Relaxed structures from a DFT study of Ni on Rh's site at the 1/2⟨110⟩ edge dislocation in Rh (Fm-3m)

They can include metastable forms and reference structures, such as a clean host or a free molecule. Learned potentials proposed many of the starting structures, and made any amorphous part.

The defect in the dipole's cell (NiRh743), relaxed in PBEsol with the first 500 atoms held:
744
Lattice="41.6992 0 0 0.0692 26.1953 2.3156 0 0 9.2623" pbc="T T T"
Rh 16.78 1.034 0.742
Rh 36.153 1.019 0.745
Rh 14 1.176 0.719
Rh 38.925 1.153 0.724
Rh 0.006 1.285 0.7
Rh 11.214 1.309 0.691
Rh 2.791 1.379 0.671
Rh 5.601 1.407 0.656
Rh 8.422 1.389 0.664
Rh 30.493 7.317 0.715
Rh 33.156 7.396 0.716
Rh 35.806 7.503 0.72
Rh 38.43 7.634 0.739
Rh 25.084 0.738 0.801
Rh 27.861 0.737 0.801
Rh 22.314 0.795 0.788
Rh 30.628 0.792 0.788
Rh 19.55 0.901 0.766
Rh 33.389 0.894 0.767
Rh 14.578 7.658 0.751
Rh 12.017 7.824 0.811
Rh 41.007 7.792 0.788
Rh 1.848 7.905 0.868
Rh 4.384 7.889 0.949
Rh 9.481 7.899 0.9
Rh 6.939 7.875 0.963
Rh 7.033 3.547 1.344
Rh 12.718 3.399 1.441
Rh 1.308 3.503 1.411
Rh 9.903 3.521 1.391
Rh 4.162 3.551 1.354
Rh 23.738 2.932 1.529
Rh 26.478 2.904 1.532
Rh 29.216 2.93 1.529
Rh 20.998 3.008 1.517
Rh 31.953 3.004 1.519
Rh 18.252 3.119 1.499
Rh 34.696 3.109 1.502
Rh 37.447 3.234 1.481
Rh 15.493 3.253 1.474
Rh 40.213 3.371 1.452
Rh 31.776 9.541 1.483
Rh 34.407 9.638 1.492
Rh 37.022 9.764 1.509
Rh 13.395 9.936 1.548
Rh 39.62 9.91 1.537
Rh 34.248 16.243 1.51
Rh 36.844 16.389 1.54
Rh 0.509 10.043 1.577
Rh 3.093 10.103 1.615
Rh 5.663 10.103 1.632
Rh 8.229 10.099 1.623
Rh 10.809 10.058 1.59
Rh 39.457 16.518 1.558
Rh 0.388 16.619 1.567
Rh 10.941 16.633 1.568
Rh 3.026 16.684 1.574
Rh 5.665 16.708 1.577
Rh 8.304 16.691 1.575
Rh 5.607 5.671 1.94
Rh 2.731 5.662 2.002
Rh 8.459 5.662 1.965
Rh 11.401 5.601 2.108
Rh 16.992 5.339 2.244
Rh 35.967 5.327 2.25
Rh 14.24 5.472 2.208
Rh 38.702 5.452 2.223
Rh 41.498 5.583 2.156
Rh 7.062 25.436 2.25
Rh 22.426 5.138 2.272
Rh 25.132 5.09 2.277
Rh 27.836 5.09 2.277
Rh 30.541 5.136 2.273
Rh 19.714 5.225 2.262
Rh 33.25 5.219 2.264
Rh 33.052 11.78 2.257
Rh 35.662 11.901 2.276
Rh 38.263 12.043 2.299
Rh 12.157 12.201 2.336
Rh 40.862 12.181 2.328
Rh 35.438 18.519 2.309
Rh 38.056 18.652 2.33
Rh 1.667 18.846 2.336
Rh 40.704 18.763 2.335
Rh 4.334 18.893 2.336
Rh 7.002 18.897 2.336
Rh 9.669 18.858 2.336
Rh 34.92 25 2.33
Rh 37.693 25.135 2.309
Rh 15.367 25.154 2.306
Rh 12.598 25.284 2.283
Rh 40.458 25.262 2.287
Rh 1.52 25.368 2.266
Rh 4.286 25.429 2.251
Rh 9.834 25.385 2.261
Rh 1.765 12.274 2.36
Rh 4.365 12.309 2.383
Rh 6.959 12.308 2.386
Rh 9.555 12.281 2.368
Rh 29.353 24.784 2.384
Rh 32.139 24.871 2.355
Rh 15.391 1.105 3.046
Rh 37.538 1.086 3.05
Rh 12.607 1.247 3.021
Rh 40.314 1.221 3.028
Rh 1.398 1.339 3
Rh 4.191 1.401 2.976
Rh 7.014 1.404 2.972
Rh 9.82 1.358 2.991
Rh 29.16 7.291 3.031
Rh 31.826 7.352 3.031
Rh 34.484 7.447 3.033
Rh 15.878 7.583 3.05
Rh 37.122 7.566 3.042
Rh 34.305 14.039 3.05
Rh 26.473 0.73 3.118
Rh 20.932 0.843 3.093
Rh 23.698 0.76 3.112
Rh 29.246 0.758 3.112
Rh 32.009 0.839 3.093
Rh 18.166 0.966 3.069
Rh 34.77 0.955 3.071
Rh 13.291 7.742 3.093
Rh 39.725 7.71 3.074
Rh 0.58 7.864 3.14
Rh 36.904 14.182 3.078
Rh 39.507 14.319 3.099
Rh 0.423 14.427 3.116
Rh 10.9 14.44 3.12
Rh 3.044 14.491 3.131
Rh 5.663 14.512 3.139
Rh 8.281 14.496 3.134
Rh 36.52 20.767 3.131
Rh 39.245 20.887 3.111
Rh 0.26 20.987 3.099
Rh 11.084 21.003 3.098
Rh 2.967 21.057 3.092
Rh 5.671 21.086 3.089
Rh 8.376 21.067 3.091
Rh 3.115 7.908 3.229
Rh 10.748 7.88 3.169
Rh 33.753 20.635 3.176
Rh 5.66 7.875 3.282
Rh 8.213 7.888 3.255
Rh 2.727 3.541 3.696
Rh 5.598 3.55 3.658
Rh 8.47 3.543 3.677
Rh 11.318 3.47 3.736
Rh 25.108 2.911 3.847
Rh 27.847 2.91 3.847
Rh 22.369 2.965 3.84
Rh 30.584 2.962 3.841
Rh 19.627 3.06 3.824
Rh 33.324 3.054 3.827
Rh 16.875 3.184 3.803
Rh 36.07 3.17 3.808
Rh 14.108 3.325 3.774
Rh 38.828 3.302 3.783
Rh 41.604 3.441 3.75
Rh 33.093 9.586 3.803
Rh 35.717 9.698 3.815
Rh 38.323 9.835 3.837
Rh 35.545 16.317 3.842
Rh 1.567 23.199 3.843
Rh 9.782 23.215 3.841
Rh 4.304 23.256 3.836
Rh 7.043 23.263 3.835
Rh 12.102 10.006 3.884
Rh 40.914 9.983 3.872
Rh 1.802 10.084 3.913
Rh 4.38 10.106 3.942
Rh 6.945 10.101 3.946
Rh 9.517 10.087 3.924
Rh 38.149 16.457 3.866
Rh 40.77 16.573 3.879
Rh 1.706 16.656 3.886
Rh 4.346 16.701 3.892
Rh 6.985 16.704 3.892
Rh 9.623 16.667 3.887
Rh 32.239 22.713 3.938
Rh 35.018 22.852 3.903
Rh 37.778 22.985 3.877
Rh 12.524 23.124 3.856
Rh 40.526 23.104 3.858
Rh 9.921 5.642 4.338
Rh 4.181 5.672 4.271
Rh 7.027 5.668 4.258
Rh 1.252 5.631 4.398
Rh 15.623 5.404 4.545
Rh 12.839 5.542 4.488
Rh 40.089 5.519 4.515
Rh 23.779 5.109 4.591
Rh 26.484 5.084 4.593
Rh 29.188 5.107 4.591
Rh 21.071 5.178 4.583
Rh 31.895 5.173 4.585
Rh 18.355 5.279 4.57
Rh 34.607 5.27 4.573
Rh 37.33 5.388 4.554
Rh 34.359 11.836 4.581
Rh 36.964 11.971 4.602
Rh 39.562 12.115 4.629
Rh 34.145 18.441 4.602
Rh 36.742 18.589 4.638
Rh 39.378 18.711 4.65
Rh 16.755 25.083 4.633
Rh 36.308 25.068 4.635
Rh 13.981 25.221 4.61
Rh 39.076 25.2 4.614
Rh 0.14 25.319 4.592
Rh 11.216 25.34 4.587
Rh 2.901 25.405 4.573
Rh 5.673 25.44 4.565
Rh 8.449 25.417 4.569
Rh 0.464 12.235 4.659
Rh 10.856 12.248 4.668
Rh 3.066 12.298 4.689
Rh 5.662 12.311 4.703
Rh 8.256 12.3 4.695
Rh 0.334 18.808 4.651
Rh 11.001 18.823 4.651
Rh 3 18.874 4.652
Rh 5.669 18.9 4.652
Rh 8.336 18.883 4.652
Rh 30.748 24.82 4.686
Rh 33.53 24.933 4.658
Rh 0.006 1.285 5.331
Rh 11.214 1.309 5.322
Rh 2.791 1.379 5.302
Rh 5.601 1.407 5.287
Rh 8.422 1.389 5.295
Rh 30.493 7.317 5.347
Rh 33.156 7.396 5.347
Rh 25.084 0.738 5.432
Rh 27.861 0.737 5.432
Rh 22.314 0.795 5.419
Rh 30.628 0.792 5.419
Rh 19.55 0.901 5.397
Rh 33.389 0.894 5.398
Rh 16.78 1.034 5.373
Rh 36.153 1.019 5.376
Rh 14 1.176 5.35
Rh 38.925 1.153 5.355
Rh 35.806 7.503 5.351
Rh 38.43 7.634 5.37
Rh 14.578 7.658 5.382
Rh 12.017 7.824 5.443
Rh 41.007 7.792 5.419
Rh 35.604 14.11 5.38
Rh 38.204 14.253 5.405
Rh 40.813 14.378 5.423
Rh 1.733 14.465 5.44
Rh 9.59 14.474 5.443
Rh 37.885 20.829 5.435
Rh 40.603 20.94 5.42
Rh 1.614 21.026 5.41
Rh 9.729 21.04 5.409
Rh 12.44 20.958 5.419
Rh 4.32 21.077 5.406
Rh 7.023 21.083 5.405
Rh 1.848 7.905 5.5
Rh 9.481 7.899 5.531
Rh 4.354 14.506 5.452
Rh 6.972 14.509 5.454
Rh 35.145 20.702 5.464
Rh 4.384 7.889 5.58
Rh 6.939 7.875 5.594
Rh 1.308 3.503 6.042
Rh 7.033 3.547 5.975
Rh 9.903 3.521 6.022
Rh 4.162 3.551 5.985
Rh 20.998 3.008 6.148
Rh 18.252 3.119 6.13
Rh 34.696 3.109 6.133
Rh 37.447 3.234 6.112
Rh 15.493 3.252 6.105
Rh 12.718 3.399 6.072
Rh 40.213 3.371 6.083
Rh 31.776 9.541 6.114
Rh 34.407 9.638 6.123
Rh 37.022 9.764 6.14
Rh 34.248 16.243 6.141
Rh 5.673 23.266 6.15
Rh 23.738 2.932 6.16
Rh 26.478 2.904 6.163
Rh 29.216 2.93 6.161
Rh 31.953 3.004 6.15
Rh 13.395 9.936 6.179
Rh 39.62 9.91 6.169
Rh 0.509 10.043 6.208
Rh 3.093 10.103 6.246
Rh 10.809 10.058 6.221
Rh 36.844 16.389 6.171
Rh 39.457 16.518 6.189
Rh 0.388 16.619 6.198
Rh 10.941 16.633 6.199
Rh 3.026 16.684 6.205
Rh 5.665 16.708 6.208
Rh 8.304 16.691 6.206
Rh 33.633 22.782 6.235
Rh 36.4 22.92 6.205
Rh 39.153 23.047 6.183
Rh 13.897 23.066 6.181
Rh 0.198 23.155 6.166
Rh 2.935 23.233 6.154
Rh 8.413 23.245 6.153
Rh 11.152 23.174 6.163
Rh 5.663 10.103 6.263
Rh 8.229 10.099 6.254
Rh 2.731 5.662 6.633
Rh 5.607 5.671 6.571
Rh 8.459 5.662 6.597
Rh 11.401 5.601 6.739
Rh 14.24 5.472 6.839
Rh 41.498 5.583 6.787
Rh 22.426 5.138 6.903
Rh 25.132 5.09 6.908
Rh 27.836 5.09 6.908
Rh 30.541 5.136 6.904
Rh 19.714 5.225 6.893
Rh 33.25 5.219 6.895
Rh 16.992 5.339 6.875
Rh 35.967 5.327 6.881
Rh 38.702 5.452 6.854
Rh 33.052 11.78 6.888
Rh 35.662 11.901 6.907
Rh 38.263 12.043 6.93
Rh 35.438 18.519 6.94
Rh 37.693 25.135 6.94
Rh 15.367 25.154 6.937
Rh 12.598 25.284 6.914
Rh 40.458 25.262 6.919
Rh 1.52 25.368 6.897
Rh 4.286 25.429 6.883
Rh 7.062 25.436 6.881
Rh 9.834 25.385 6.892
Rh 12.157 12.201 6.967
Rh 40.862 12.181 6.959
Rh 1.765 12.274 6.991
Rh 4.365 12.309 7.014
Rh 6.959 12.308 7.017
Rh 9.555 12.281 6.999
Rh 38.056 18.652 6.961
Rh 1.667 18.846 6.967
Rh 40.704 18.763 6.967
Rh 4.334 18.893 6.967
Rh 7.002 18.897 6.967
Rh 9.669 18.858 6.967
Rh 29.353 24.784 7.015
Rh 32.139 24.871 6.986
Rh 34.92 25 6.961
Rh 1.398 1.339 7.631
Rh 4.191 1.401 7.607
Rh 7.014 1.404 7.603
Rh 9.82 1.358 7.622
Rh 26.473 0.73 7.749
Rh 20.932 0.843 7.724
Rh 23.698 0.76 7.743
Rh 29.246 0.758 7.742
Rh 32.009 0.839 7.724
Rh 18.166 0.966 7.7
Rh 34.77 0.955 7.702
Rh 15.391 1.105 7.677
Rh 37.538 1.086 7.681
Rh 12.607 1.247 7.652
Rh 40.314 1.221 7.659
Rh 29.16 7.291 7.662
Rh 31.826 7.352 7.662
Rh 34.484 7.447 7.663
Rh 15.878 7.583 7.681
Rh 37.122 7.566 7.673
Rh 13.291 7.742 7.723
Rh 39.725 7.71 7.705
Rh 34.305 14.039 7.682
Rh 36.904 14.182 7.709
Rh 39.507 14.319 7.73
Rh 0.423 14.427 7.747
Rh 39.245 20.887 7.742
Rh 0.26 20.987 7.73
Rh 11.084 21.003 7.729
Rh 2.967 21.057 7.723
Rh 5.671 21.086 7.721
Rh 8.376 21.067 7.722
Rh 0.58 7.864 7.771
Rh 10.748 7.88 7.8
Rh 10.9 14.44 7.751
Rh 3.044 14.491 7.762
Rh 5.663 14.512 7.77
Rh 8.281 14.496 7.765
Rh 33.753 20.635 7.808
Rh 36.52 20.767 7.763
Rh 3.115 7.909 7.86
Rh 5.66 7.875 7.913
Rh 8.213 7.888 7.885
Rh 2.727 3.541 8.327
Rh 5.598 3.55 8.288
Rh 8.47 3.543 8.308
Rh 16.874 3.183 8.434
Rh 36.07 3.17 8.439
Rh 14.108 3.325 8.405
Rh 38.828 3.302 8.414
Rh 41.604 3.441 8.381
Rh 11.318 3.469 8.366
Rh 33.093 9.586 8.434
Rh 35.717 9.698 8.446
Rh 25.108 2.911 8.478
Rh 27.847 2.91 8.478
Rh 22.369 2.965 8.471
Rh 30.584 2.962 8.472
Rh 19.627 3.06 8.455
Rh 33.324 3.054 8.457
Rh 38.323 9.835 8.468
Rh 12.102 10.006 8.515
Rh 40.914 9.983 8.503
Rh 1.802 10.084 8.544
Rh 35.545 16.317 8.473
Rh 38.149 16.457 8.497
Rh 40.77 16.573 8.51
Rh 1.706 16.656 8.517
Rh 4.346 16.701 8.523
Rh 6.985 16.704 8.523
Rh 9.623 16.667 8.518
Rh 35.018 22.852 8.534
Rh 37.778 22.985 8.508
Rh 12.524 23.124 8.487
Rh 40.526 23.104 8.489
Rh 1.567 23.199 8.474
Rh 9.782 23.215 8.472
Rh 4.304 23.256 8.467
Rh 7.043 23.263 8.466
Rh 4.38 10.106 8.573
Rh 6.945 10.101 8.577
Rh 9.517 10.087 8.555
Rh 32.239 22.713 8.569
Rh 4.181 5.672 8.902
Rh 7.027 5.668 8.889
Rh 1.251 5.631 9.029
Rh 9.921 5.642 8.969
Rh 12.839 5.542 9.119
Rh 40.089 5.519 9.145
Rh 23.779 5.109 9.221
Rh 26.484 5.084 9.224
Rh 29.188 5.107 9.222
Rh 21.071 5.178 9.214
Rh 31.895 5.173 9.216
Rh 18.355 5.279 9.201
Rh 34.607 5.27 9.204
Rh 15.623 5.404 9.176
Rh 37.33 5.388 9.185
Rh 34.359 11.836 9.212
Rh 36.964 11.971 9.233
Rh 34.145 18.441 9.233
Rh 13.981 25.221 9.241
Rh 39.076 25.2 9.245
Rh 0.14 25.319 9.223
Rh 11.216 25.34 9.218
Rh 2.901 25.405 9.204
Rh 5.673 25.44 9.196
Rh 8.449 25.417 9.2
Rh 39.562 12.115 9.259
Rh 0.464 12.235 9.29
Rh 10.856 12.248 9.299
Rh 3.066 12.298 9.32
Rh 5.662 12.311 9.334
Rh 8.256 12.3 9.326
Rh 36.742 18.589 9.269
Rh 39.378 18.711 9.28
Rh 0.334 18.808 9.282
Rh 11.001 18.823 9.282
Rh 3 18.874 9.282
Rh 5.669 18.9 9.283
Rh 8.336 18.883 9.282
Rh 30.748 24.82 9.317
Rh 33.53 24.933 9.288
Rh 16.755 25.083 9.264
Rh 36.308 25.068 9.266
Rh 35.604 14.11 10.011
Rh 38.204 14.253 10.035
Rh 1.614 21.026 10.041
Rh 9.729 21.04 10.04
Rh 12.44 20.958 10.05
Rh 4.32 21.078 10.036
Rh 7.023 21.083 10.036
Rh 40.813 14.378 10.054
Rh 1.733 14.465 10.071
Rh 4.354 14.506 10.083
Rh 6.972 14.509 10.085
Rh 9.59 14.474 10.074
Rh 35.145 20.702 10.095
Rh 37.885 20.829 10.066
Rh 40.603 20.94 10.051
Rh 36.4 22.92 10.836
Rh 39.153 23.047 10.813
Rh 13.897 23.066 10.812
Rh 0.198 23.155 10.796
Rh 2.935 23.233 10.785
Rh 8.413 23.245 10.784
Rh 11.152 23.174 10.794
Rh 5.673 23.266 10.781
Rh 33.633 22.782 10.866
Rh 22.491 7.32 0.715
Rh 25.158 7.276 0.715
Rh 27.826 7.275 0.715
Rh 19.832 7.403 0.717
Rh 17.189 7.517 0.725
Rh 26.5 16.071 1.42
Rh 29.073 16.066 1.433
Rh 21.224 9.547 1.484
Rh 23.86 9.484 1.477
Rh 26.498 9.463 1.474
Rh 29.137 9.482 1.477
Rh 18.598 9.65 1.496
Rh 15.988 9.783 1.516
Rh 21.371 16.119 1.457
Rh 31.658 16.115 1.469
Rh 18.784 16.254 1.511
Rh 16.186 16.406 1.54
Rh 13.572 16.536 1.557
Rh 25.231 18.295 2.088
Rh 27.786 18.286 2.095
Rh 22.576 11.708 2.239
Rh 25.194 11.665 2.229
Rh 27.811 11.662 2.229
Rh 30.432 11.699 2.241
Rh 22.695 18.266 2.166
Rh 30.326 18.262 2.171
Rh 19.959 11.79 2.259
Rh 17.352 11.917 2.279
Rh 14.754 12.065 2.305
Rh 20.163 18.362 2.252
Rh 32.865 18.359 2.255
Rh 17.597 18.532 2.306
Rh 14.979 18.67 2.329
Rh 12.332 18.779 2.334
Rh 18.146 25.012 2.328
Rh 23.72 24.786 2.384
Rh 26.539 24.763 2.396
Rh 20.932 24.874 2.355
Rh 23.824 7.294 3.03
Rh 26.492 7.27 3.031
Rh 21.161 7.359 3.031
Rh 18.508 7.457 3.036
Rh 21.314 13.933 3.02
Rh 23.911 13.876 2.989
Rh 26.505 13.86 2.978
Rh 29.1 13.869 2.99
Rh 31.704 13.924 3.019
Rh 18.716 14.051 3.051
Rh 16.119 14.201 3.08
Rh 13.516 14.338 3.102
Rh 16.527 20.783 3.132
Rh 13.799 20.905 3.11
Rh 19.302 20.644 3.18
Rh 22.196 20.534 3.319
Rh 30.873 20.53 3.305
Rh 25.108 20.501 3.422
Rh 27.954 20.498 3.416
Rh 25.22 16.069 3.735
Rh 27.79 16.065 3.737
Rh 22.541 9.516 3.793
Rh 25.179 9.468 3.79
Rh 27.817 9.467 3.791
Rh 30.457 9.507 3.796
Rh 19.909 9.594 3.805
Rh 17.291 9.714 3.821
Rh 14.69 9.859 3.846
Rh 22.654 16.088 3.764
Rh 30.366 16.08 3.765
Rh 20.077 16.179 3.807
Rh 32.953 16.172 3.805
Rh 17.484 16.332 3.842
Rh 14.881 16.474 3.866
Rh 12.258 16.589 3.879
Rh 20.824 22.717 3.939
Rh 18.04 22.863 3.902
Rh 15.275 23.004 3.876
Rh 23.662 22.627 3.997
Rh 26.536 22.62 4.025
Rh 29.408 22.625 3.993
Rh 23.963 18.274 4.438
Rh 26.511 18.296 4.399
Rh 29.059 18.265 4.444
Rh 26.502 11.659 4.543
Rh 21.432 18.299 4.528
Rh 31.595 18.294 4.532
Rh 21.267 11.742 4.567
Rh 23.885 11.68 4.551
Rh 29.121 11.675 4.55
Rh 31.743 11.734 4.564
Rh 18.654 11.85 4.584
Rh 16.053 11.99 4.607
Rh 13.456 12.138 4.636
Rh 18.887 18.45 4.601
Rh 16.293 18.605 4.636
Rh 13.657 18.729 4.648
Rh 22.325 24.822 4.688
Rh 25.126 24.767 4.708
Rh 27.95 24.766 4.708
Rh 19.539 24.941 4.656
Rh 22.491 7.321 5.346
Rh 25.158 7.277 5.346
Rh 27.825 7.276 5.347
Rh 19.832 7.405 5.349
Rh 22.613 13.898 5.321
Rh 25.209 13.864 5.298
Rh 27.801 13.861 5.298
Rh 30.401 13.89 5.319
Rh 17.189 7.518 5.356
Rh 20.015 13.986 5.354
Rh 33.005 13.975 5.35
Rh 17.419 14.126 5.383
Rh 14.819 14.273 5.407
Rh 12.21 14.395 5.427
Rh 15.16 20.847 5.435
Rh 32.337 20.574 5.541
Rh 17.905 20.715 5.466
Rh 20.725 20.58 5.552
Rh 23.661 20.503 5.707
Rh 26.53 20.498 5.743
Rh 29.397 20.505 5.695
Rh 26.502 16.067 6.047
Rh 21.224 9.548 6.115
Rh 23.859 9.485 6.107
Rh 26.496 9.468 6.106
Rh 29.137 9.482 6.109
Rh 18.6 9.656 6.129
Rh 15.989 9.784 6.147
Rh 21.375 16.123 6.117
Rh 23.934 16.071 6.075
Rh 29.074 16.066 6.063
Rh 31.658 16.116 6.1
Rh 18.785 16.253 6.139
Rh 16.187 16.406 6.17
Rh 13.573 16.536 6.189
Rh 19.427 22.79 6.235
Rh 16.655 22.936 6.204
Rh 25.096 22.618 6.334
Rh 27.973 22.618 6.332
Rh 22.234 22.657 6.282
Rh 30.833 22.655 6.278
Rh 25.233 18.287 6.726
Rh 27.787 18.284 6.728
Rh 22.701 18.256 6.806
Rh 30.326 18.262 6.802
Rh 22.576 11.705 6.875
Rh 25.191 11.671 6.862
Rh 27.811 11.663 6.861
Rh 30.432 11.699 6.872
Rh 19.963 11.798 6.893
Rh 17.353 11.917 6.911
Rh 14.755 12.066 6.936
Rh 20.167 18.364 6.886
Rh 32.865 18.359 6.887
Rh 17.599 18.532 6.938
Rh 14.98 18.67 6.96
Rh 12.332 18.779 6.966
Rh 23.721 24.786 7.016
Rh 26.537 24.761 7.026
Rh 20.931 24.875 6.987
Rh 18.146 25.012 6.96
Rh 23.903 13.888 7.626
Rh 26.501 13.863 7.609
Rh 29.099 13.87 7.622
Rh 23.824 7.293 7.662
Rh 26.491 7.271 7.661
Rh 21.161 7.358 7.663
Rh 18.508 7.457 7.666
Rh 21.322 13.945 7.655
Rh 31.702 13.926 7.65
Rh 18.719 14.055 7.683
Rh 16.121 14.201 7.712
Rh 13.517 14.339 7.733
Rh 13.799 20.905 7.741
Rh 19.299 20.643 7.81
Rh 16.527 20.783 7.763
Rh 30.873 20.53 7.936
Rh 22.2 20.527 7.953
Rh 27.953 20.497 8.048
Rh 25.108 20.498 8.052
Rh 22.541 9.512 8.427
Rh 25.179 9.469 8.421
Rh 27.818 9.467 8.422
Rh 30.457 9.507 8.427
Rh 19.909 9.594 8.436
Ni 22.651 16.077 8.394
Rh 25.196 16.068 8.369
Rh 27.777 16.066 8.369
Rh 30.358 16.08 8.395
Rh 20.102 16.177 8.436
Rh 32.952 16.172 8.437
Rh 17.29 9.713 8.452
Rh 14.69 9.859 8.477
Rh 17.497 16.331 8.472
Rh 14.889 16.474 8.496
Rh 12.259 16.589 8.51
Rh 18.039 22.864 8.534
Rh 15.275 23.003 8.507
Rh 23.663 22.627 8.63
Rh 29.408 22.624 8.624
Rh 20.825 22.714 8.57
Rh 26.536 22.62 8.655
Rh 26.505 18.295 9.031
Rh 23.946 18.256 9.063
Rh 29.056 18.264 9.074
Rh 21.268 11.742 9.196
Rh 23.884 11.68 9.18
Rh 26.501 11.66 9.174
Rh 29.121 11.676 9.181
Rh 31.742 11.734 9.196
Rh 18.655 11.85 9.215
Rh 16.053 11.99 9.238
Rh 21.447 18.276 9.154
Rh 31.592 18.293 9.163
Rh 18.893 18.45 9.232
Rh 13.457 12.138 9.267
Rh 16.295 18.604 9.268
Rh 13.66 18.727 9.279
Rh 22.325 24.821 9.318
Rh 25.126 24.768 9.339
Rh 27.95 24.766 9.338
Rh 19.539 24.939 9.288
Rh 22.613 13.903 9.944
Rh 25.206 13.866 9.926
Rh 27.8 13.862 9.928
Rh 30.4 13.89 9.95
Rh 20.016 13.985 9.981
Rh 33.004 13.975 9.981
Rh 17.419 14.126 10.014
Rh 14.819 14.273 10.039
Rh 12.21 14.395 10.057
Rh 17.905 20.715 10.097
Rh 15.161 20.847 10.066
Rh 20.72 20.567 10.172
Rh 32.337 20.574 10.171
Rh 23.674 20.504 10.335
Rh 29.398 20.504 10.325
Rh 26.53 20.5 10.373
Rh 23.93 16.072 10.675
Rh 16.656 22.935 10.835
Rh 22.235 22.652 10.912
Rh 30.832 22.655 10.909
Rh 19.432 22.785 10.865
Rh 25.1 22.622 10.966
Rh 27.973 22.619 10.963
